Relaxed surfaces of Ni3O8 (R-3)

Miller indices refer to the conventional cell with roughly a = 6.6 Å, c = 8.0 Å. A slab's termination, or an adsorbate's site, needn't be the most stable one. Unless it was free, the lattice is the bulk crystal's, which may come from another functional.

A (10-11) slab with N added as an adsorbate (NNi12O32, net moment 3.5 μB), relaxed in RPBE with the first 22 atoms held:
45
Lattice="-4.7063 4.7866 0 -4.8231 -4.7866 0 0 0 21.9967" pbc="T T F"
O -2.976 -2.785 5.667
O -2.917 2.002 5.667
O -5.334 -4.221 5.775
O -6.709 -1.763 5.768
O -1.944 -1.763 5.768
O -5.275 0.566 5.775
Ni -4.85 -2.325 6.212
Ni -7.174 0.125 6.186
Ni -2.409 0.125 6.186
Ni -4.792 2.461 6.212
O -9.159 -0.321 6.561
O -4.394 -0.321 6.561
O -4.532 -2.75 8.129
O -6.787 0.432 8.116
O -2.022 0.432 8.116
O -4.473 2.036 8.129
Ni -4.9 -4.697 8.556
Ni -4.842 0.09 8.556
O -5.21 -1.856 8.983
O -7.661 -0.251 8.996
O -2.896 -0.251 8.996
O -5.152 2.93 8.983
O -0.61 0.501 10.49
O -5.262 0.629 10.52
O -3.159 -2.909 10.566
O -2.825 2.198 10.553
Ni -4.877 -2.337 10.91
Ni -7.299 0.163 10.914
Ni -2.509 0.286 10.947
Ni -4.744 2.532 10.938
O -6.75 -1.729 11.253
O -4.385 -0.236 11.378
O -4.461 4.434 11.375
O -2.155 -1.72 12.313
O -4.621 -2.645 12.898
O -6.885 0.47 12.861
O -2.012 0.642 12.961
O -4.509 2.183 12.973
Ni -4.89 -4.577 13.346
Ni -4.824 0.145 13.318
N -2.329 -1.833 13.446
O -5.284 -1.716 13.672
O -7.754 -0.156 13.705
O -2.858 0.061 13.899
O -4.993 3.092 13.919

A (10-11) slab with N added as an adsorbate (NNi12O32, net moment 1.3 μB), relaxed in RPBE with the first 22 atoms held:
45
Lattice="-4.7063 4.7866 0 -4.8231 -4.7866 0 0 0 21.9967" pbc="T T F"
O -2.976 -2.785 5.667
O -2.917 2.002 5.667
O -5.334 -4.221 5.775
O -6.709 -1.763 5.768
O -1.944 -1.763 5.768
O -5.275 0.566 5.775
Ni -4.85 -2.325 6.212
Ni -7.174 0.125 6.186
Ni -2.409 0.125 6.186
Ni -4.792 2.461 6.212
O -9.159 -0.321 6.561
O -4.394 -0.321 6.561
O -4.532 -2.75 8.129
O -6.787 0.432 8.116
O -2.022 0.432 8.116
O -4.473 2.036 8.129
Ni -4.9 -4.697 8.556
Ni -4.842 0.09 8.556
O -5.21 -1.856 8.983
O -7.661 -0.251 8.996
O -2.896 -0.251 8.996
O -5.152 2.93 8.983
O -5.32 -4.243 10.544
O -5.307 0.55 10.545
O -2.973 -2.74 10.634
O -2.906 2.065 10.743
Ni -7.254 0.099 10.888
Ni -4.892 -2.27 10.952
Ni -2.45 0.112 10.975
Ni -4.85 2.507 10.989
O -2.087 -1.862 11.31
O -6.813 -1.796 11.332
O -9.151 -0.305 11.423
O -4.422 -0.337 11.386
O -4.599 -2.585 12.894
O -1.825 0.276 12.949
O -4.872 1.889 13.057
Ni -4.469 0.044 13.44
Ni -4.729 -4.551 13.557
O -5.151 -1.638 13.715
O -2.708 -0.018 13.956
O -4.515 2.87 13.986
O -8.46 0.47 14.904
O -5.829 1.547 15.556
N -5.323 2.572 15.557

A (10-11) slab with O added as an adsorbate (Ni12O33, net moment 2.6 μB), relaxed in RPBE with the first 22 atoms held:
45
Lattice="-4.7063 4.7866 0 -4.8231 -4.7866 0 0 0 21.9967" pbc="T T F"
O -5.3 -1.709 5.815
O -7.781 -0.131 5.763
O -3.016 -0.131 5.763
O -5.241 3.078 5.815
Ni -4.947 -4.654 6.191
Ni -4.888 0.132 6.191
O -4.621 -2.619 6.578
O -6.905 0.502 6.6
O -2.141 0.502 6.6
O -4.563 2.168 6.578
O -9.206 -0.309 8.124
O -4.442 -0.309 8.124
O -6.839 -1.84 8.22
O -2.074 -1.84 8.22
Ni -4.897 -2.273 8.56
Ni -7.25 0.12 8.56
Ni -2.485 0.12 8.56
Ni -4.838 2.513 8.56
O -2.954 -2.707 8.9
O -2.896 2.08 8.9
O -5.351 -4.237 8.996
O -5.293 0.549 8.996
O -5.146 -1.919 10.484
O -7.73 -0.305 10.466
O -2.824 -0.197 10.477
O -5.195 2.977 10.52
Ni -4.918 -4.676 10.925
Ni -4.844 0.089 10.977
O -4.456 -2.81 11.249
O -1.962 0.519 11.257
O -6.844 0.227 11.445
O -4.552 2.109 11.458
O -9.254 -0.272 12.745
O -4.709 -0.05 13.178
Ni -7.539 0.43 13.187
Ni -5.091 2.792 13.169
O -5.672 0.979 13.725
O -2.685 1.782 14.048
O -6.551 -2.046 14.09
O -4.022 -0.713 14.203
O -8.045 1.416 14.533
O -6.062 3.343 14.522
Ni -4.914 -2.631 14.712
Ni -2.18 0.118 14.677
O -0.94 0.933 15.637
